Relaxed crystal structures

Sb8Te3S9 (P-1), relaxed in HSE06+D3:
{"group": "P-1", "cell": {"a": 7.734, "b": 11.17, "c": 11.959, "alpha": 90.55, "beta": 107.27, "gamma": 90}, "sites": [["Sb", "2i", 0.0536, 0.4682, 0.3481], ["Sb", "2i", 0.1192, 0.3431, 0.9739], ["Sb", "2i", 0.1395, 0.8175, 0.5348], ["Sb", "2i", 0.2133, 0.9549, 0.1622], ["Sb", "2i", 0.3234, 0.037, 0.8483], ["Sb", "2i", 0.3638, 0.1632, 0.4817], ["Sb", "2i", 0.3983, 0.6703, 0.0275], ["Sb", "2i", 0.4327, 0.5269, 0.6463], ["Te", "2i", 0.0198, 0.2039, 0.7625], ["Te", "2i", 0.0913, 0.8612, 0.9331], ["Te", "2i", 0.2784, 0.2979, 0.2702], ["S", "2i", 0.0692, 0.0608, 0.3819], ["S", "2i", 0.1396, 0.369, 0.5396], ["S", "2i", 0.183, 0.5574, 0.1178], ["S", "2i", 0.2258, 0.6866, 0.7109], ["S", "2i", 0.3178, 0.4505, 0.8713], ["S", "2i", 0.3485, 0.6198, 0.4512], ["S", "2i", 0.3967, 0.1309, 0.0422], ["S", "2i", 0.4321, 0.9438, 0.62], ["S", "2i", 0.4742, 0.7959, 0.2127]]}

As8Te3S9 (P-1), relaxed in HSE06+D3:
{"group": "P-1", "cell": {"a": 7.143, "b": 11.207, "c": 11.727, "alpha": 89.89, "beta": 107.05, "gamma": 89.77}, "sites": [["As", "2i", 0.0408, 0.4366, 0.3513], ["As", "2i", 0.1088, 0.3443, 0.9447], ["As", "2i", 0.1438, 0.829, 0.5514], ["As", "2i", 0.2264, 0.9237, 0.1612], ["As", "2i", 0.3228, 0.0087, 0.8728], ["As", "2i", 0.3603, 0.1699, 0.4519], ["As", "2i", 0.4019, 0.6702, 0.0563], ["As", "2i", 0.4309, 0.5012, 0.6203], ["Te", "2i", 0.0264, 0.1959, 0.7646], ["Te", "2i", 0.0794, 0.8611, 0.9368], ["Te", "2i", 0.2835, 0.31, 0.2667], ["S", "2i", 0.0717, 0.0604, 0.3759], ["S", "2i", 0.1497, 0.3659, 0.5382], ["S", "2i", 0.1819, 0.5513, 0.1222], ["S", "2i", 0.2236, 0.6918, 0.7013], ["S", "2i", 0.3132, 0.4522, 0.8654], ["S", "2i", 0.3522, 0.6115, 0.4517], ["S", "2i", 0.3991, 0.1211, 0.0363], ["S", "2i", 0.4273, 0.9397, 0.6308], ["S", "2i", 0.4791, 0.7857, 0.2206]]}

Bi8Se3S9 (P-1), relaxed in HSE06+D3:
{"group": "P-1", "cell": {"a": 7.923, "b": 10.995, "c": 11.889, "alpha": 90.26, "beta": 110.35, "gamma": 89.97}, "sites": [["Bi", "2i", 0.0345, 0.4704, 0.3361], ["Bi", "2i", 0.1236, 0.3316, 0.9916], ["Bi", "2i", 0.1309, 0.8223, 0.5142], ["Bi", "2i", 0.2217, 0.9667, 0.1692], ["Bi", "2i", 0.2922, 0.0337, 0.8352], ["Bi", "2i", 0.372, 0.1706, 0.4957], ["Bi", "2i", 0.3825, 0.6726, 0.0083], ["Bi", "2i", 0.46, 0.5297, 0.6628], ["Se", "2i", 0.0064, 0.2007, 0.773], ["Se", "2i", 0.0964, 0.8676, 0.9454], ["Se", "2i", 0.2599, 0.3002, 0.2772], ["S", "2i", 0.0657, 0.0577, 0.382], ["S", "2i", 0.1464, 0.3702, 0.5463], ["S", "2i", 0.1905, 0.559, 0.1201], ["S", "2i", 0.2403, 0.6923, 0.7174], ["S", "2i", 0.3112, 0.4451, 0.8757], ["S", "2i", 0.3485, 0.6262, 0.4515], ["S", "2i", 0.3984, 0.1292, 0.0474], ["S", "2i", 0.4417, 0.9427, 0.622], ["S", "2i", 0.4896, 0.8024, 0.2168]]}

As8Se3S9 (P-1), relaxed in HSE06+D3:
{"group": "P-1", "cell": {"a": 7.044, "b": 11.103, "c": 11.485, "alpha": 90.29, "beta": 107.73, "gamma": 89.91}, "sites": [["As", "2i", 0.0748, 0.4961, 0.3774], ["As", "2i", 0.1014, 0.3402, 0.9482], ["As", "2i", 0.1497, 0.8244, 0.5524], ["As", "2i", 0.2128, 0.9257, 0.1566], ["As", "2i", 0.3117, 0.0039, 0.8756], ["As", "2i", 0.3516, 0.1644, 0.4517], ["As", "2i", 0.4044, 0.6723, 0.0532], ["As", "2i", 0.4381, 0.568, 0.6521], ["Se", "2i", 0.0228, 0.1985, 0.7802], ["Se", "2i", 0.0902, 0.8651, 0.9453], ["Se", "2i", 0.2657, 0.3051, 0.2843], ["S", "2i", 0.0577, 0.0605, 0.3668], ["S", "2i", 0.1457, 0.3833, 0.5465], ["S", "2i", 0.192, 0.5527, 0.1261], ["S", "2i", 0.2308, 0.6979, 0.7142], ["S", "2i", 0.3095, 0.4449, 0.8636], ["S", "2i", 0.3514, 0.6255, 0.454], ["S", "2i", 0.3988, 0.115, 0.0476], ["S", "2i", 0.4351, 0.946, 0.626], ["S", "2i", 0.4841, 0.7998, 0.2156]]}

As2S3 (P-1), relaxed in HSE06+D3:
{"group": "P-1", "cell": {"a": 6.965, "b": 11.121, "c": 11.42, "alpha": 89.99, "beta": 107.66, "gamma": 90.18}, "sites": [["As", "2i", 0.0752, 0.4999, 0.3793], ["As", "2i", 0.0977, 0.336, 0.95], ["As", "2i", 0.1486, 0.8281, 0.5534], ["As", "2i", 0.2073, 0.9224, 0.154], ["As", "2i", 0.3048, -0.0001, 0.8798], ["As", "2i", 0.3512, 0.1651, 0.4483], ["As", "2i", 0.4062, 0.6727, 0.0542], ["As", "2i", 0.4466, 0.5772, 0.6537], ["S", "2i", 0.0216, 0.1994, 0.7943], ["S", "2i", 0.1002, 0.8706, 0.9527], ["S", "2i", 0.2736, 0.3022, 0.2935], ["S", "2i", 0.0575, 0.059, 0.3628], ["S", "2i", 0.1491, 0.3865, 0.5502], ["S", "2i", 0.1931, 0.5532, 0.128], ["S", "2i", 0.2308, 0.7003, 0.7152], ["S", "2i", 0.3059, 0.4413, 0.8634], ["S", "2i", 0.3526, 0.6288, 0.4524], ["S", "2i", 0.4005, 0.113, 0.0512], ["S", "2i", 0.4356, 0.9476, 0.6277], ["S", "2i", 0.4854, 0.8016, 0.2151]]}
